Relaxed crystal structures

Cs2NaCrF6 (R-3m), relaxed in PBE:
{"group": "R-3m", "cell": {"a": 6.346, "c": 30.899}, "sites": [["Cs", "6c", 0, 0, 0.1281], ["Cs", "6c", 0, 0, 0.2822], ["Na", "6c", 0, 0, 0.4034], ["Cr", "3a", 0, 0, 0], ["Cr", "3b", 0, 0, 0.5], ["F", "18h", 0.1408, 0.8592, 0.4622], ["F", "18h", 0.1459, 0.8541, 0.0358]]}

NaGd2F7 (C2), relaxed in PBE:
{"group": "C2", "cell": {"a": 12.731, "b": 5.68, "c": 7.947, "beta": 107.81}, "sites": [["Gd", "4c", 0.006, 0.0807, 0.2607], ["Gd", "4c", 0.1677, 0.5, 0.1025], ["Na", "4c", 0.1597, 0.5471, 0.5805], ["F", "4c", 0.1018, 0.1039, 0.0406], ["F", "4c", -0.0126, 0.4669, 0.1507], ["F", "4c", 0.1747, 0.2049, 0.7716], ["F", "4c", 0.1807, 0.7552, 0.8743], ["F", "4c", 0.1772, 0.2844, 0.3571], ["F", "4c", 0.1316, 0.7806, 0.2877], ["F", "2b", 0, 0.309, 0.5], ["F", "2b", 0, 0.8521, 0.5]]}

NaGd2F7 (P-1), relaxed in PBE:
{"group": "P-1", "cell": {"a": 6.625, "b": 5.814, "c": 7.994, "alpha": 93.08, "beta": 107.73, "gamma": 68.54}, "sites": [["Gd", "2i", 0.9845, 0.0174, 0.7429], ["Gd", "2i", 0.3355, 0.3366, 0.1097], ["Na", "2i", 0.286, 0.3544, 0.6046], ["F", "2i", 0.1888, 1.0181, 0.0485], ["F", "2i", 0.0174, 0.4033, 0.8549], ["F", "2i", 0.3552, 0.0204, 0.7874], ["F", "2i", 0.3106, 0.6109, 0.8729], ["F", "2i", 0.2747, 0.1812, 0.3468], ["F", "2i", 0.3618, 0.6353, 0.2996], ["F", "2i", -0.0623, 0.2368, 0.4904]]}
